Relaxed structures: C2/c LiTa3O8(010) on P-31m CaSb2O6(11-20)

1 cell of LiTa3O8(010) on 1 of CaSb2O6(11-20), with [001] along [0001]; the film is strained by −0.6% and −3.2% in the plane and +1.8% along its normal. The learned potential PET-MAD placed the film on the substrate, for up to three pairs of terminations. DFT then relaxed up to 6 Å on each side of the interface, with the rest of the substrate held and the rest of the film rigid, and the same atoms of each slab alone.

The interface (7 Ca, 8 Li, 106 O, 14 Sb and 24 Ta atoms), relaxed in r2SCAN+rVV10:
159
Lattice="4.9894 0 0 0 9.0983 0 0 0 56" pbc="T T F"
O 1.405 1.649 7.6
O 1.406 7.446 7.597
O 1.211 4.548 7.83
Sb 2.191 3.011 8.585
Sb 2.193 6.086 8.584
Ca 0.143 9.097 8.56
O 3.436 4.547 9.045
O 3.523 1.754 9.506
O 3.524 7.341 9.506
O 1.326 2.902 10.348
O 1.325 6.196 10.346
O 1.399 0 10.525
Sb 2.5 1.523 11.204
Ca 4.902 4.549 11.209
Sb 2.499 7.574 11.203
O 3.602 9.097 11.876
O 3.588 2.873 12.183
O 3.586 6.223 12.182
O 1.403 1.674 12.876
O 1.403 7.425 12.876
O 1.403 4.549 13.148
Ca 0 0 13.842
Sb 2.495 3.033 13.842
Sb 2.495 6.065 13.842
O 3.586 4.549 14.536
O 3.586 1.674 14.808
O 3.586 7.425 14.808
O 1.403 2.876 15.502
O 1.403 6.223 15.502
O 1.403 0 15.774
Sb 2.495 1.516 16.468
Ca 0 4.549 16.468
Sb 2.495 7.582 16.468
O 3.586 0 17.162
O 3.586 2.876 17.435
O 3.586 6.223 17.435
O 1.403 1.674 18.129
O 1.403 7.425 18.129
O 1.403 4.549 18.401
Ca 0 0 19.095
Sb 2.495 3.033 19.095
Sb 2.495 6.065 19.095
O 3.586 4.549 19.789
O 3.568 1.665 20.058
O 3.567 7.433 20.064
O 1.396 6.217 20.738
O 1.398 2.885 20.757
O 1.349 0.012 21.107
Sb 2.495 1.55 21.73
Sb 2.469 7.567 21.717
Ca 0.012 4.571 21.79
O 3.56 0 22.351
O 3.608 2.868 22.71
O 3.617 6.302 22.743
O 1.297 7.277 23.307
O 1.434 1.702 23.406
O 1.53 4.564 23.59
Ca 0.098 9.06 23.99
Sb 2.535 3.027 24.417
Sb 2.5 6.105 24.391
O 3.616 4.574 25.094
O 3.131 7.878 25.091
O 3.652 1.523 25.174
O 1.133 3.174 25.851
O 1.643 5.91 26.172
O 0.158 8.199 26.508
Ta 3.407 0.091 26.569
O 1.717 0.896 26.757
Li 3.232 4.8 27.008
Ta 1.012 2.428 27.565
Ta 0.955 6.895 27.609
O 4.302 1.315 27.857
O 2.671 7.954 27.925
O 2.613 3.359 28.036
O 4.374 5.915 28.015
O 0.092 3.421 29.078
O 1.888 5.875 29.138
O 1.831 1.339 29.333
O 0.153 7.987 29.313
Ta 3.506 2.493 29.591
Ta 3.47 6.797 29.6
Li 0.997 4.64 30.464
Ta 1.001 0.106 30.587
O 4.37 1.181 30.692
O 2.618 8.111 30.699
O 2.749 3.581 30.905
O 4.255 5.711 30.904
O 1.764 1.162 32.126
O 0.243 8.134 32.124
O 0.133 3.564 32.353
O 1.874 5.733 32.35
Li 3.497 0.102 32.542
Ta 3.497 4.65 32.453
Ta 1.014 2.251 33.442
Ta 0.993 7.048 33.441
O 2.66 3.436 33.727
O 4.339 5.863 33.729
O 4.381 1.364 33.86
O 2.616 7.935 33.861
O 1.887 1.366 35.027
O 0.123 7.935 35.025
O 0.164 3.438 35.155
O 1.844 5.862 35.156
Ta 3.51 2.252 35.446
Ta 3.489 7.05 35.444
Li 1.003 0.103 36.34
Ta 1.002 4.652 36.432
O 2.628 3.567 36.532
O 4.367 5.732 36.533
O 4.261 1.163 36.76
O 2.737 8.134 36.762
O 0.243 3.585 37.976
O 1.764 5.711 37.978
O 1.874 1.184 38.202
O 0.133 8.114 38.205
Ta 3.497 0.101 38.304
Li 3.497 4.651 38.394
Ta 0.993 2.499 39.293
Ta 1.014 6.8 39.294
O 4.339 1.314 39.581
O 2.66 7.985 39.579
O 2.616 3.386 39.712
O 4.381 5.913 39.712
O 0.123 3.386 40.877
O 1.887 5.915 40.879
O 1.844 1.313 41.008
O 0.164 7.988 41.007
Ta 3.489 2.501 41.296
Ta 3.51 6.801 41.298
Li 1.003 4.652 42.192
Ta 1.002 0.102 42.283
O 4.367 1.183 42.385
O 2.628 8.116 42.384
O 2.737 3.585 42.613
O 4.261 5.712 42.611
O 1.773 1.14 43.831
O 0.234 8.161 43.832
O 0.095 3.526 44.007
O 1.911 5.775 44.006
Ta 3.496 4.651 44.188
Li 3.499 0.098 44.253
Ta 0.943 2.199 45.106
Ta 1.061 7.102 45.109
O 2.52 3.483 45.426
O 4.475 5.819 45.426
O 4.298 1.36 45.569
O 2.695 7.942 45.573
O 1.786 1.35 46.723
O 4.986 3.449 46.731
O 2.009 5.853 46.733
O 0.218 7.951 46.724
Ta 3.421 2.186 47.208
Ta 3.573 7.114 47.213
Ta 1.003 4.65 47.694
Li 0.999 0.101 48.011
O 4.314 1.262 48.401
O 2.366 3.556 48.369
O 4.631 5.745 48.371
O 2.681 8.039 48.406

The strained slab of C2/c LiTa3O8(010) alone (8 Li, 64 O and 24 Ta atoms), relaxed in r2SCAN+rVV10:
96
Lattice="4.9894 0 0 0 9.0983 0 0 0 35.84" pbc="T T F"
O 2.131 1.187 6.91
O 0.192 3.481 6.878
O 1.818 5.814 6.879
O 4.868 8.107 6.911
Li 3.498 4.648 7.262
Ta 3.499 0.098 7.584
Ta 1.081 2.553 8.07
Ta 0.928 6.741 8.071
O 4.497 1.294 8.557
O 2.71 3.397 8.552
O 4.288 5.897 8.552
O 2.501 8.001 8.558
O 0.199 3.386 9.713
O 1.81 5.909 9.714
O 1.977 1.261 9.854
O 0.032 8.033 9.854
Ta 3.556 2.547 10.173
Ta 3.443 6.747 10.174
Ta 1.005 0.098 11.114
Li 1.004 4.647 11.055
O 4.408 1.222 11.273
O 2.591 8.073 11.273
O 2.732 3.601 11.458
O 4.267 5.693 11.458
O 1.765 1.159 12.678
O 0.244 8.132 12.676
O 0.134 3.562 12.905
O 1.875 5.731 12.902
Ta 3.498 4.647 13.005
Li 3.498 0.099 13.094
Ta 1.015 2.249 13.994
Ta 0.995 7.045 13.993
O 2.662 3.433 14.279
O 4.34 5.861 14.281
O 4.382 1.362 14.412
O 2.618 7.933 14.413
O 1.888 1.363 15.579
O 0.124 7.933 15.577
O 0.165 3.436 15.707
O 1.845 5.86 15.708
Ta 3.511 2.249 15.998
Ta 3.49 7.048 15.996
Li 1.004 0.101 16.892
Ta 1.004 4.649 16.983
O 2.629 3.565 17.084
O 4.368 5.729 17.085
O 4.263 1.16 17.312
O 2.738 8.132 17.314
O 0.244 3.583 18.528
O 1.765 5.708 18.53
O 1.875 1.182 18.754
O 0.134 8.111 18.756
Ta 3.498 0.098 18.856
Li 3.498 4.649 18.945
Ta 0.995 2.496 19.845
Ta 1.015 6.798 19.845
O 4.34 1.312 20.133
O 2.662 7.983 20.131
O 2.618 3.383 20.264
O 4.382 5.911 20.264
O 0.124 3.384 21.429
O 1.888 5.913 21.431
O 1.845 1.311 21.56
O 0.165 7.985 21.559
Ta 3.49 2.499 21.848
Ta 3.511 6.799 21.85
Li 1.004 4.65 22.744
Ta 1.004 0.1 22.835
O 4.368 1.18 22.937
O 2.629 8.114 22.936
O 2.738 3.582 23.165
O 4.263 5.709 23.163
O 1.774 1.137 24.383
O 0.235 8.159 24.384
O 0.096 3.524 24.558
O 1.912 5.772 24.558
Ta 3.497 4.648 24.739
Li 3.5 0.095 24.805
Ta 0.944 2.197 25.658
Ta 1.062 7.1 25.661
O 2.521 3.481 25.978
O 4.476 5.816 25.977
O 4.299 1.357 26.121
O 2.697 7.94 26.125
O 1.787 1.348 27.275
O 4.987 3.447 27.283
O 2.01 5.851 27.285
O 0.219 7.949 27.276
Ta 3.422 2.184 27.76
Ta 3.574 7.112 27.765
Ta 1.004 4.647 28.246
Li 1 0.099 28.563
O 2.367 3.554 28.921
O 4.632 5.743 28.923
O 4.315 1.26 28.953
O 2.682 8.037 28.958
